Relaxed structures from a DFT study of the gas-phase insertion Al(CH3)2Cl + SiCl2 → Al(SiCl2CH3)(CH3)Cl

They can include metastable forms and fragments. Learned potentials proposed many of the starting structures.

A free molecule (1 Al, 2 C, 3 Cl, 6 H and 1 Si atoms, singlet), relaxed in ωB97X-D3(BJ):
13
pbc="F F F"
Al 0.219 -1.174 -0.379
C -0.665 -2.06 -1.852
H -1.16 -2.984 -1.508
H 0.067 -2.357 -2.622
H -1.425 -1.42 -2.328
C 0.801 1.815 1.74
H 0.747 1.188 2.644
H 0.449 2.828 1.988
H 1.852 1.873 1.418
Si -0.238 1.078 0.394
Cl -0.143 2.336 -1.247
Cl -2.206 1.084 1.044
Cl 1.701 -2.206 0.708

The reactants' complex (1 Al, 2 C, 3 Cl, 6 H and 1 Si atoms, singlet), relaxed in ωB97X-D3(BJ):
13
pbc="F F F"
Al 0.037 -0.171 -0.192
C 0.154 -1.486 -1.611
H -0.83 -1.921 -1.849
H 0.827 -2.316 -1.333
H 0.555 -1.041 -2.538
C 1.459 0.879 0.595
H 1.962 1.504 -0.164
H 1.08 1.549 1.383
H 2.23 0.232 1.047
Cl -1.223 -1.088 1.508
Cl -1.729 1.23 -0.677
Si -2.778 0.636 1.318
Cl -1.744 1.994 2.516
